Relaxed structures: P63/mmc Ti3Al(10-10) on R-3m KYS2(10-14)

4 cells of Ti3Al(10-10) on 3 of KYS2(10-14), with [0001] along [3-2-1-1]; the film is strained by +3.3% and −4.9% in the plane and +1.6% along its normal. The learned potential PET-MAD placed the film on the substrate, for up to three pairs of terminations. DFT then relaxed up to 6 Å on each side of the interface, with the rest of the substrate held and the rest of the film rigid, and the same atoms of each slab alone.

The interface (24 Al, 21 K, 42 S, 72 Ti and 21 Y atoms), relaxed in r2SCAN+rVV10:
180
Lattice="4.0265 8.6315 0 -8.0531 8.6315 0 0 0 48" pbc="T T F"
K -4.021 5.948 7.243
K 0.005 5.948 7.243
S -6.037 8.435 7.237
S -2.011 8.435 7.237
S 2.016 8.435 7.237
K -4.021 14.58 7.243
Y 0 1.541 7.62
S -2.012 3.459 7.589
Y -4.027 10.172 7.62
Y 0 10.172 7.62
S -6.038 12.09 7.589
S -2.012 12.09 7.589
S 0.001 1.663 10.265
Y -2.014 3.578 10.337
K -6.038 7.832 10.337
K -2.012 7.832 10.337
K 2.015 7.832 10.337
S -4.026 10.295 10.265
S 0.001 10.295 10.265
Y -6.04 12.21 10.337
Y -2.014 12.21 10.337
S -4.027 5.428 10.516
S 0 5.428 10.516
S -4.027 14.059 10.516
S -2.013 3.556 13.113
S -6.04 12.188 13.113
S -2.013 12.188 13.113
K 0 1.118 13.292
Y -4.027 5.434 13.292
Y 0 5.434 13.292
K -4.027 9.75 13.292
K 0 9.75 13.292
Y -4.027 14.065 13.292
S -6.04 7.311 13.472
S -2.013 7.311 13.472
S 2.013 7.311 13.472
S -4.027 5.435 16.051
S 0 5.435 16.051
S -4.027 14.066 16.051
K -2.013 2.996 16.23
Y -6.04 7.312 16.23
Y -2.013 7.312 16.23
Y 2.013 7.312 16.23
K -6.04 11.628 16.23
K -2.013 11.628 16.23
S 0 0.558 16.41
S -4.027 9.19 16.41
S 0 9.19 16.41
S -6.04 7.313 18.989
S -2.013 7.313 18.989
S 2.013 7.313 18.989
Y 0 0.559 19.168
K -4.027 4.875 19.168
K 0 4.875 19.168
Y -4.027 9.191 19.168
Y 0 9.191 19.168
K -4.027 13.506 19.168
S -2.013 2.437 19.348
S -6.04 11.068 19.348
S -2.013 11.068 19.348
S -0.01 0.589 21.943
S -4.119 9.11 21.874
S 0.09 9.215 21.879
K 2.11 6.71 21.995
Y -1.915 2.573 22.086
K -6.118 6.617 22.101
Y -2.067 10.946 22.07
K -1.964 6.811 22.185
Y -6.052 11.093 22.153
S 0.071 4.429 22.333
S -0.031 12.872 22.343
S -4.006 12.827 22.363
K -4.23 8.066 24.731
K 0.773 8.862 24.729
S -2.257 10.45 24.755
S -1.683 2.84 24.948
K -7.821 8.575 24.941
S 2.401 6.258 24.999
Y -0.249 12.169 24.991
S -6.135 10.978 25.083
Y -4.031 12.627 25.241
Y 0.075 4.954 25.251
S -1.827 14.274 25.356
S -1.492 7.225 25.841
Ti -2.281 9.344 27.069
Ti 0.663 2.516 27.36
Ti -2.063 3.495 27.391
Ti 2.554 6.677 27.382
Ti -5.028 10.172 27.373
Ti -2.882 14.633 27.53
Ti -4.431 4.823 27.614
Ti 0.111 7.882 27.568
Ti -2.144 6.303 28.166
Al -4.61 7.551 28.231
Al 2.345 9.463 28.177
Al -2.678 11.816 28.189
Al 0.337 5.158 28.264
Ti -0.188 10.657 28.382
Ti -5.161 12.801 28.413
Ti -7.204 8.559 28.477
Ti -0.671 3.024 29.746
Ti -3.619 9.65 29.695
Ti 1.362 7.362 29.827
Ti -1.641 13.933 29.81
Al -3.148 4.178 29.913
Al -1.196 8.469 29.874
Al -6.169 10.667 29.915
Al -4.183 14.98 29.937
Ti -0.929 5.793 30.731
Ti -0.372 0.431 30.838
Ti 1.611 4.72 30.788
Ti -3.408 6.883 30.779
Ti -5.925 7.964 30.765
Ti 1.087 10.09 30.753
Ti -1.386 11.199 30.788
Ti -3.938 12.258 30.795
Ti 0.632 2.563 32.409
Ti -1.906 3.626 32.406
Ti -4.401 4.721 32.409
Ti 2.646 6.879 32.409
Ti 0.107 7.942 32.406
Ti -2.388 9.037 32.409
Ti -4.926 10.1 32.406
Ti -2.912 14.415 32.406
Al -2.146 6.33 33.276
Al -7.18 8.488 33.276
Al -0.133 10.646 33.276
Al -5.166 12.803 33.276
Ti 0.371 5.254 33.384
Ti -4.663 7.412 33.384
Ti 2.384 9.569 33.384
Ti -2.649 11.727 33.384
Ti -3.153 4.173 34.846
Ti -1.14 8.489 34.846
Ti -6.173 10.647 34.846
Ti -4.16 14.963 34.846
Al -0.635 3.095 34.952
Al 1.378 7.411 34.952
Al -3.655 9.569 34.952
Al -1.642 13.885 34.952
Ti 1.616 4.703 35.821
Ti -0.879 5.802 35.823
Ti -3.418 6.861 35.821
Ti -5.912 7.96 35.823
Ti 3.629 9.018 35.821
Ti 1.134 10.118 35.823
Ti -1.404 11.176 35.821
Ti -3.899 12.276 35.823
Ti 0.618 2.549 37.44
Ti -1.887 3.642 37.443
Ti 2.631 6.865 37.44
Ti 0.127 7.957 37.443
Ti -2.402 9.023 37.44
Ti -4.907 10.115 37.443
Ti -0.389 13.338 37.44
Ti -2.893 14.431 37.443
Al 0.37 5.253 38.296
Al -4.664 7.411 38.296
Al 2.383 9.568 38.296
Al -2.65 11.726 38.296
Ti -2.144 6.338 38.485
Ti -7.177 8.496 38.485
Ti -0.131 10.654 38.485
Ti -5.164 12.812 38.485
Ti -0.636 3.094 39.813
Ti 1.377 7.409 39.813
Ti -3.656 9.567 39.813
Ti -1.643 13.883 39.813
Al -3.151 4.179 40.036
Al -1.138 8.495 40.036
Al -6.171 10.652 40.036
Al -4.158 14.968 40.036
Ti 1.521 4.759 40.765
Ti -0.78 5.753 40.766
Ti -3.512 6.917 40.765
Ti -5.813 7.911 40.766
Ti 3.534 9.075 40.765
Ti 1.234 10.069 40.766
Ti -1.499 11.233 40.765
Ti -3.8 12.227 40.766

The strained slab of P63/mmc Ti3Al(10-10) alone (24 Al and 72 Ti atoms), relaxed in r2SCAN+rVV10:
96
Lattice="4.0265 8.6315 0 -8.0531 8.6315 0 0 0 26.88" pbc="T T F"
Ti 0.731 2.532 6.791
Ti -2.014 3.688 6.791
Ti -4.303 4.69 6.791
Ti 2.744 6.848 6.791
Ti 0 8.004 6.791
Ti -2.289 9.006 6.791
Ti -5.034 10.162 6.791
Ti -3.02 14.477 6.791
Al 0.365 5.268 7.474
Al -4.668 7.426 7.474
Al 2.379 9.584 7.474
Al -2.655 11.742 7.474
Ti -2.152 6.346 7.763
Ti -7.185 8.504 7.763
Ti -0.139 10.662 7.763
Ti -5.172 12.82 7.763
Ti -0.641 3.11 9.03
Ti 1.372 7.426 9.03
Ti -3.661 9.584 9.03
Ti -1.648 13.9 9.03
Al -3.158 4.188 9.255
Al -1.145 8.504 9.255
Al -6.178 10.661 9.255
Al -4.165 14.977 9.255
Ti -0.382 0.418 10.101
Ti 1.631 4.734 10.101
Ti -0.902 5.799 10.1
Ti -3.402 6.892 10.101
Ti -5.935 7.957 10.1
Ti 1.111 10.115 10.1
Ti -1.389 11.207 10.101
Ti -3.922 12.273 10.1
Ti 0.627 2.576 11.734
Ti -1.911 3.639 11.731
Ti -4.406 4.734 11.734
Ti 2.641 6.892 11.734
Ti 0.102 7.955 11.731
Ti -2.393 9.05 11.734
Ti -4.931 10.113 11.731
Ti -2.917 14.428 11.731
Al -2.151 6.343 12.601
Al -7.185 8.501 12.601
Al -0.138 10.659 12.601
Al -5.171 12.817 12.601
Ti 0.366 5.267 12.709
Ti -4.668 7.425 12.709
Ti 2.379 9.582 12.709
Ti -2.654 11.74 12.709
Ti -3.158 4.187 14.171
Ti -1.145 8.502 14.171
Ti -6.178 10.66 14.171
Ti -4.165 14.976 14.171
Al -0.64 3.108 14.277
Al 1.373 7.424 14.277
Al -3.66 9.582 14.277
Al -1.647 13.898 14.277
Ti 1.611 4.716 15.146
Ti -0.884 5.815 15.148
Ti -3.423 6.874 15.146
Ti -5.917 7.973 15.148
Ti 3.624 9.032 15.146
Ti 1.129 10.131 15.148
Ti -1.409 11.19 15.146
Ti -3.904 12.289 15.148
Ti 0.613 2.562 16.765
Ti -1.892 3.655 16.768
Ti 2.626 6.878 16.765
Ti 0.122 7.971 16.768
Ti -2.407 9.036 16.765
Ti -4.912 10.128 16.768
Ti -0.394 13.351 16.765
Ti -2.898 14.444 16.768
Al 0.364 5.266 17.621
Al -4.669 7.424 17.621
Al 2.378 9.582 17.621
Al -2.655 11.739 17.621
Ti -2.149 6.351 17.81
Ti -7.182 8.509 17.81
Ti -0.136 10.667 17.81
Ti -5.169 12.825 17.81
Ti -0.641 3.107 19.138
Ti 1.372 7.423 19.138
Ti -3.661 9.581 19.138
Ti -1.648 13.896 19.138
Al -3.157 4.192 19.361
Al -1.143 8.508 19.361
Al -6.176 10.666 19.361
Al -4.163 14.981 19.361
Ti 1.516 4.772 20.09
Ti -0.785 5.766 20.091
Ti -3.518 6.93 20.09
Ti -5.818 7.924 20.091
Ti 3.529 9.088 20.09
Ti 1.228 10.082 20.091
Ti -1.504 11.246 20.09
Ti -3.805 12.24 20.091

The interface (24 Al, 21 K, 42 S, 72 Ti and 21 Y atoms), relaxed in r2SCAN+rVV10:
180
Lattice="4.0265 8.6315 0 -8.0531 8.6315 0 0 0 48" pbc="T T F"
K -4.021 5.948 7.071
K 0.005 5.948 7.071
S -6.037 8.435 7.066
S -2.011 8.435 7.066
S 2.016 8.435 7.066
K -4.021 14.58 7.071
Y 0 1.541 7.449
S -2.012 3.459 7.417
Y -4.027 10.172 7.449
Y 0 10.172 7.449
S -6.038 12.09 7.417
S -2.012 12.09 7.417
S 0.001 1.663 10.093
S -4.026 10.295 10.093
S 0.001 10.295 10.093
Y -2.014 3.578 10.165
K -6.038 7.832 10.166
K -2.012 7.832 10.166
K 2.015 7.832 10.166
Y -6.04 12.21 10.165
Y -2.014 12.21 10.165
S -4.027 5.428 10.345
S 0 5.428 10.345
S -4.027 14.059 10.345
S -2.013 3.556 12.941
S -6.04 12.188 12.941
S -2.013 12.188 12.941
K 0 1.118 13.121
Y -4.027 5.434 13.121
Y 0 5.434 13.121
K -4.027 9.75 13.121
K 0 9.75 13.121
Y -4.027 14.065 13.121
S -6.04 7.311 13.3
S -2.013 7.311 13.3
S 2.013 7.311 13.3
S -4.027 5.435 15.879
S 0 5.435 15.879
S -4.027 14.066 15.879
K -2.013 2.996 16.059
Y -6.04 7.312 16.059
Y -2.013 7.312 16.059
Y 2.013 7.312 16.059
K -6.04 11.628 16.059
K -2.013 11.628 16.059
S 0 0.558 16.238
S -4.027 9.19 16.238
S 0 9.19 16.238
S -6.04 7.313 18.817
S -2.013 7.313 18.817
S 2.013 7.313 18.817
Y 0 0.559 18.997
K -4.027 4.875 18.997
K 0 4.875 18.997
Y -4.027 9.191 18.997
Y 0 9.191 18.997
K -4.027 13.506 18.997
S -2.013 2.437 19.176
S -6.04 11.068 19.176
S -2.013 11.068 19.176
S -4.06 9.114 21.718
S 0.068 9.199 21.728
S -0.059 0.599 21.781
Y -2.007 2.549 21.946
K -1.972 6.775 21.923
Y -2.084 11.012 21.866
K -6.165 6.732 21.953
K 2.1 6.707 21.953
Y -6.031 11.058 21.966
S -0.06 13.002 22.018
S 0.059 4.375 22.226
S -4.044 12.858 22.248
S -1.965 10.657 24.518
K -4.047 8.214 24.743
K 0.343 8.707 24.699
S -6.039 10.813 24.706
Y -0.387 12.711 24.666
S -2.091 2.808 24.753
K 3.848 8.778 24.88
Y 0.191 4.293 25.047
S -2.221 14.644 25.118
Y -3.918 12.44 25.212
S 2.314 5.912 25.655
S -1.633 6.265 26.108
Ti -2.64 4.031 27.184
Ti -5.861 10.542 27.184
Ti -3.705 14.956 27.221
Al -1.194 13.826 27.422
Ti -0.877 8.254 27.534
Al 1.816 7.423 27.559
Al -3.323 9.61 27.586
Al -0.213 2.93 27.663
Ti 2.068 4.61 28.043
Ti -1.014 11.19 28.191
Ti -0.499 5.667 28.308
Ti -2.992 6.817 28.276
Ti -5.493 8.015 28.413
Ti 1.438 10.04 28.362
Ti -3.576 12.312 28.417
Ti 0.051 0.28 28.463
Ti -2.416 14.432 29.816
Ti -3.927 4.646 29.89
Ti 3.072 6.7 29.856
Ti -1.994 9.012 29.943
Ti 1.101 2.45 29.962
Ti -1.482 3.571 29.964
Ti 0.566 7.872 29.959
Ti -4.515 10.087 30.023
Al 0.818 5.164 30.759
Al -4.218 7.354 30.794
Al 2.814 9.494 30.803
Al -2.185 11.714 30.771
Ti -1.688 6.294 30.906
Ti 0.307 10.588 30.914
Ti -4.693 12.753 30.945
Ti -6.753 8.417 30.97
Ti -0.196 3.042 32.363
Ti 1.818 7.358 32.363
Ti -3.216 9.516 32.363
Ti -1.202 13.832 32.363
Al -2.711 4.122 32.469
Al -0.697 8.438 32.469
Al -5.731 10.595 32.469
Al -3.717 14.911 32.469
Ti 0.065 0.355 33.34
Ti 2.078 4.671 33.34
Ti -0.46 5.729 33.339
Ti -2.955 6.829 33.34
Ti -5.493 7.887 33.339
Ti 1.553 10.045 33.339
Ti -0.941 11.145 33.34
Ti -3.48 12.203 33.339
Ti 1.073 2.511 34.978
Ti -1.465 3.574 34.975
Ti -3.96 4.669 34.978
Ti 3.087 6.826 34.978
Ti 0.548 7.889 34.975
Ti -1.947 8.984 34.978
Ti -4.485 10.047 34.975
Ti -2.472 14.363 34.975
Al -1.706 6.278 35.845
Al -6.739 8.435 35.845
Al 0.308 10.593 35.845
Al -4.725 12.751 35.845
Ti 0.812 5.201 35.953
Ti -4.222 7.359 35.953
Ti 2.825 9.517 35.953
Ti -2.208 11.675 35.953
Ti -2.713 4.123 37.403
Ti -0.7 8.439 37.403
Ti -5.733 10.597 37.403
Ti -3.72 14.913 37.403
Al -0.197 3.043 37.505
Al 1.816 7.359 37.505
Al -3.217 9.517 37.505
Al -1.204 13.833 37.505
Ti 0.068 0.325 38.392
Ti 2.081 4.641 38.392
Ti -0.463 5.762 38.395
Ti -2.952 6.799 38.392
Ti -5.496 7.92 38.395
Ti 1.55 10.078 38.395
Ti -0.939 11.115 38.392
Ti -3.483 12.236 38.395
Ti 1.06 2.494 39.971
Ti -1.434 3.598 39.973
Ti -3.973 4.652 39.971
Ti 3.073 6.81 39.971
Ti 0.579 7.914 39.973
Ti -1.96 8.968 39.971
Ti -4.454 10.072 39.973
Ti -2.441 14.388 39.973
Al 0.813 5.209 40.812
Al -4.22 7.367 40.812
Al 2.826 9.525 40.812
Al -2.207 11.682 40.812
Ti -1.706 6.284 40.949
Ti -6.74 8.442 40.949
Ti 0.307 10.6 40.949
Ti -4.726 12.758 40.949

The strained slab of P63/mmc Ti3Al(10-10) alone (24 Al and 72 Ti atoms), relaxed in r2SCAN+rVV10:
96
Lattice="4.0265 8.6315 0 -8.0531 8.6315 0 0 0 26.88" pbc="T T F"
Ti -2.712 4.116 6.636
Ti -0.699 8.431 6.636
Ti -5.732 10.589 6.636
Ti -3.719 14.904 6.636
Al -0.196 3.037 6.793
Al 1.817 7.352 6.793
Al -3.216 9.51 6.793
Al -1.203 13.826 6.793
Ti 0.058 0.294 7.615
Ti 2.072 4.61 7.617
Ti -0.449 5.778 7.613
Ti -2.962 6.768 7.615
Ti -5.482 7.936 7.613
Ti 1.565 10.094 7.612
Ti -0.948 11.084 7.616
Ti -3.467 12.251 7.611
Ti 1.069 2.459 9.236
Ti -1.466 3.611 9.235
Ti -3.964 4.618 9.236
Ti 3.082 6.776 9.236
Ti 0.548 7.927 9.235
Ti -1.951 8.933 9.236
Ti -4.485 10.085 9.235
Ti -2.472 14.4 9.235
Al 0.808 5.193 10.063
Al -4.225 7.351 10.063
Al 2.821 9.509 10.063
Al -2.212 11.667 10.063
Ti -1.709 6.272 10.219
Ti -6.742 8.43 10.219
Ti 0.304 10.588 10.219
Ti -4.729 12.746 10.219
Ti -0.198 3.035 11.647
Ti 1.815 7.351 11.647
Ti -3.218 9.508 11.647
Ti -1.204 13.824 11.647
Al -2.713 4.114 11.754
Al -0.7 8.43 11.754
Al -5.733 10.588 11.754
Al -3.72 14.904 11.754
Ti 0.063 0.348 12.624
Ti 2.076 4.664 12.624
Ti -0.462 5.722 12.623
Ti -2.957 6.822 12.624
Ti -5.495 7.88 12.623
Ti 1.551 10.038 12.623
Ti -0.944 11.137 12.624
Ti -3.482 12.196 12.623
Ti 1.071 2.503 14.262
Ti -1.467 3.566 14.259
Ti -3.962 4.661 14.262
Ti 3.084 6.819 14.262
Ti 0.546 7.882 14.259
Ti -1.949 8.977 14.262
Ti -4.487 10.04 14.259
Ti -2.474 14.356 14.259
Al -1.708 6.27 15.13
Al -6.741 8.428 15.13
Al 0.306 10.586 15.13
Al -4.728 12.744 15.13
Ti 0.809 5.194 15.237
Ti -4.224 7.352 15.237
Ti 2.823 9.51 15.237
Ti -2.211 11.668 15.237
Ti -2.715 4.116 16.687
Ti -0.702 8.432 16.687
Ti -5.735 10.589 16.687
Ti -3.722 14.905 16.687
Al -0.199 3.036 16.79
Al 1.814 7.352 16.79
Al -3.219 9.509 16.79
Al -1.206 13.825 16.79
Ti 0.066 0.318 17.677
Ti 2.079 4.634 17.677
Ti -0.465 5.755 17.679
Ti -2.954 6.792 17.677
Ti -5.498 7.913 17.679
Ti 1.548 10.071 17.679
Ti -0.941 11.107 17.677
Ti -3.485 12.229 17.679
Ti 1.058 2.487 19.256
Ti -1.437 3.591 19.258
Ti -3.975 4.645 19.256
Ti 3.071 6.803 19.256
Ti 0.577 7.907 19.258
Ti -1.962 8.961 19.256
Ti -4.456 10.065 19.258
Ti -2.443 14.38 19.258
Al 0.811 5.201 20.096
Al -4.223 7.359 20.096
Al 2.824 9.517 20.096
Al -2.209 11.675 20.096
Ti -1.709 6.277 20.233
Ti -6.742 8.435 20.233
Ti 0.305 10.593 20.233
Ti -4.728 12.751 20.233
